Relaxed surfaces of CoCu2Ga7 (P4/mnc)

Miller indices refer to the conventional cell with roughly a = 6.4 Å, c = 15.0 Å. A slab's termination, or an adsorbate's site, needn't be the most stable one. Unless it was free, the lattice is the bulk crystal's, which may come from another functional.

A (100) slab with CH3 added as an adsorbate (1 C, 8 Co, 16 Cu, 56 Ga and 3 H atoms), relaxed in r2SCAN with the first 40 atoms held:
84
Lattice="6.2765 0 0 0 14.8325 0 0 0 26.4111" pbc="T T F"
Ga 6.126 6.098 5.867
Ga 6.126 8.735 5.867
Ga 4.554 1.768 6.208
Ga 4.554 13.064 6.208
Cu 6.093 0 6.251
Ga 1.163 4.134 6.629
Ga 1.163 10.698 6.629
Ga 3.529 5.366 6.89
Cu 1.982 7.416 6.852
Ga 3.529 9.466 6.89
Ga 1.404 1.458 7.234
Ga 1.404 13.374 7.234
Co 3.125 3.089 7.405
Co 3.125 11.743 7.405
Cu 4.668 7.416 7.639
Ga 5.285 3.649 8.271
Ga 5.285 11.183 8.271
Ga 0.516 6.049 8.569
Ga 0.516 8.784 8.569
Cu 5.829 0 8.738
Ga 3.638 1.358 8.915
Ga 3.638 13.475 8.915
Cu 2.622 7.416 9.215
Ga 2.081 3.655 9.433
Ga 2.081 11.177 9.433
Ga 4.421 5.902 9.783
Ga 4.421 8.93 9.783
Cu 1.697 0 9.893
Ga 6.224 1.952 10.303
Ga 6.224 12.88 10.303
Co 6.215 4.404 10.437
Co 6.215 10.428 10.437
Cu 4.471 0 10.891
Ga 1.818 5.848 10.972
Ga 1.818 8.985 10.972
Ga 4.047 3.759 11.379
Ga 4.047 11.073 11.379
Ga 2.546 1.492 11.649
Ga 2.546 13.34 11.649
Cu 3.565 7.416 11.807
Cu 0.435 14.81 12.111
Ga 5.689 5.959 12.222
Ga 5.678 8.926 12.28
Ga 0.895 3.653 12.535
Ga 0.922 11.169 12.534
Ga 4.949 1.538 12.903
Cu 1.331 7.464 12.996
Ga 4.971 13.255 12.957
Co 3.074 2.998 13.503
Co 3.092 11.821 13.481
Ga 3.087 5.449 13.564
Ga 3.09 9.353 13.616
Cu 4.805 7.403 14.015
Ga 1.29 1.472 14.099
Ga 1.238 13.275 14.172
Ga 5.263 3.695 14.415
Ga 5.247 11.024 14.5
Cu 5.746 0.03 14.744
Ga 0.504 5.995 14.83
Ga 0.454 8.72 15.076
Cu 2.635 7.357 15.153
Ga 3.627 13.496 15.3
Ga 3.645 1.355 15.36
Ga 2.044 3.758 15.626
Ga 2.223 11.021 15.634
Cu 1.529 0.062 16.311
Ga 4.643 6.227 16.438
Co 6.234 4.386 16.45
Co 0.068 10.524 16.541
Ga 0.113 2.038 16.875
Ga 4.162 3.618 17.019
Ga 0.554 12.759 17.074
Cu 5.185 14.687 17.141
Ga 4.749 9.004 17.208
Ga 4.402 11.679 17.194
Ga 1.396 5.808 17.537
Cu 3.032 7.492 17.638
Ga 1.562 9.284 17.741
Ga 3.241 1.216 17.983
Ga 2.971 13.495 18.038
H 2.112 3.03 19.454
C 2.764 2.18 19.652
H 3.67 2.526 20.148
H 2.248 1.473 20.302

A (100) slab with CH3 added as an adsorbate (1 C, 8 Co, 16 Cu, 56 Ga and 3 H atoms), relaxed in r2SCAN with the first 40 atoms held:
84
Lattice="6.2765 0 0 0 14.8325 0 0 0 26.4111" pbc="T T F"
Ga 6.126 6.098 5.867
Ga 6.126 8.735 5.867
Ga 4.554 1.768 6.208
Ga 4.554 13.064 6.208
Cu 6.093 0 6.251
Ga 1.163 4.134 6.629
Ga 1.163 10.698 6.629
Ga 3.529 5.366 6.89
Cu 1.982 7.416 6.852
Ga 3.529 9.466 6.89
Ga 1.404 1.458 7.234
Ga 1.404 13.374 7.234
Co 3.125 3.089 7.405
Co 3.125 11.743 7.405
Cu 4.668 7.416 7.639
Ga 5.285 3.649 8.271
Ga 5.285 11.183 8.271
Ga 0.516 6.049 8.569
Ga 0.516 8.784 8.569
Cu 5.829 0 8.738
Ga 3.638 1.358 8.915
Ga 3.638 13.475 8.915
Cu 2.622 7.416 9.215
Ga 2.081 3.655 9.433
Ga 2.081 11.177 9.433
Ga 4.421 5.902 9.783
Ga 4.421 8.93 9.783
Cu 1.697 0 9.893
Ga 6.224 1.952 10.303
Ga 6.224 12.88 10.303
Co 6.215 4.404 10.437
Co 6.215 10.428 10.437
Cu 4.471 0 10.891
Ga 1.818 5.848 10.972
Ga 1.818 8.985 10.972
Ga 4.047 3.759 11.379
Ga 4.047 11.073 11.379
Ga 2.546 1.492 11.649
Ga 2.546 13.34 11.649
Cu 3.565 7.416 11.807
Cu 0.441 14.831 12.108
Ga 5.69 8.883 12.234
Ga 5.669 5.923 12.273
Ga 0.937 3.693 12.541
Ga 0.868 11.197 12.539
Ga 4.993 1.595 12.896
Ga 4.954 13.282 12.933
Cu 1.328 7.382 13
Co 3.105 3.002 13.529
Ga 3.068 9.381 13.549
Co 3.064 11.828 13.475
Ga 3.087 5.486 13.63
Cu 4.785 7.438 14.024
Ga 1.258 1.536 14.117
Ga 1.288 13.338 14.128
Ga 5.299 3.818 14.429
Ga 5.211 11.107 14.467
Cu 5.768 0.007 14.708
Ga 0.477 8.829 14.863
Ga 0.441 6.124 15.063
Cu 2.62 7.48 15.167
Ga 3.63 1.249 15.262
Ga 3.679 13.398 15.337
Ga 2.138 3.817 15.632
Ga 2.112 11.029 15.63
Cu 1.523 14.765 16.342
Ga 4.556 8.711 16.448
Co 0.036 4.325 16.525
Co 6.227 10.452 16.472
Ga 0.358 2.018 16.871
Ga 0.233 12.74 16.921
Ga 4.29 3.303 16.973
Cu 5.141 0.022 17.083
Ga 4.804 5.922 17.247
Ga 4.22 11.285 17.323
Ga 1.391 9.054 17.581
Ga 1.519 5.603 17.72
Cu 3.024 7.364 17.661
Ga 3.166 13.435 17.945
Ga 2.997 1.178 17.976
H 2.132 2.97 19.631
C 2.661 2.024 19.739
H 3.609 2.194 20.247
H 2.053 1.336 20.328

A (100) slab (8 Co, 16 Cu and 56 Ga atoms), relaxed in r2SCAN with the first 40 atoms held:
80
Lattice="6.2765 0 0 0 14.8325 0 0 0 26.4111" pbc="T T F"
Ga 6.126 6.098 5.867
Ga 6.126 8.735 5.867
Ga 4.554 1.768 6.208
Ga 4.554 13.064 6.208
Cu 6.093 0 6.251
Ga 1.163 4.134 6.629
Ga 1.163 10.698 6.629
Ga 3.529 5.366 6.89
Cu 1.982 7.416 6.852
Ga 3.529 9.466 6.89
Ga 1.404 1.458 7.234
Ga 1.404 13.374 7.234
Co 3.125 3.089 7.405
Co 3.125 11.743 7.405
Cu 4.668 7.416 7.639
Ga 5.285 3.649 8.271
Ga 5.285 11.183 8.271
Ga 0.516 6.049 8.569
Ga 0.516 8.784 8.569
Cu 5.829 0 8.738
Ga 3.638 1.358 8.915
Ga 3.638 13.475 8.915
Cu 2.622 7.416 9.215
Ga 2.081 3.655 9.433
Ga 2.081 11.177 9.433
Ga 4.421 5.902 9.783
Ga 4.421 8.93 9.783
Cu 1.697 0 9.893
Ga 6.224 1.952 10.303
Ga 6.224 12.88 10.303
Co 6.215 4.404 10.437
Co 6.215 10.428 10.437
Cu 4.471 0 10.891
Ga 1.818 5.848 10.972
Ga 1.818 8.985 10.972
Ga 4.047 3.759 11.379
Ga 4.047 11.073 11.379
Ga 2.546 1.492 11.649
Ga 2.546 13.34 11.649
Cu 3.565 7.416 11.807
Cu 0.431 14.807 12.108
Ga 5.691 5.956 12.227
Ga 5.673 8.921 12.288
Ga 0.945 11.141 12.536
Ga 0.863 3.65 12.555
Ga 4.966 1.573 12.922
Ga 4.962 13.253 12.947
Cu 1.329 7.454 13.005
Co 3.058 3.008 13.47
Co 3.1 11.811 13.483
Ga 3.054 5.442 13.569
Ga 3.091 9.345 13.644
Cu 4.8 7.382 14.025
Ga 1.316 1.462 14.087
Ga 1.239 13.24 14.176
Ga 5.169 3.747 14.477
Ga 5.258 11.024 14.5
Cu 5.772 0.021 14.692
Ga 0.497 5.978 14.868
Ga 0.445 8.719 15.068
Cu 2.63 7.343 15.162
Ga 3.683 1.386 15.33
Ga 3.62 13.518 15.304
Ga 2.098 3.691 15.675
Ga 2.252 11.03 15.664
Cu 1.575 0.04 16.283
Co 6.223 4.343 16.476
Ga 4.584 6.109 16.46
Co 0.073 10.52 16.547
Ga 0.107 1.984 16.799
Cu 5.24 14.589 17.071
Ga 4.715 9.024 17.189
Ga 4.44 11.763 17.188
Ga 0.639 12.721 17.151
Ga 4.219 3.511 17.368
Ga 1.426 5.735 17.561
Cu 3.037 7.462 17.635
Ga 1.531 9.223 17.721
Ga 3.342 1.267 17.969
Ga 2.963 13.536 18.153
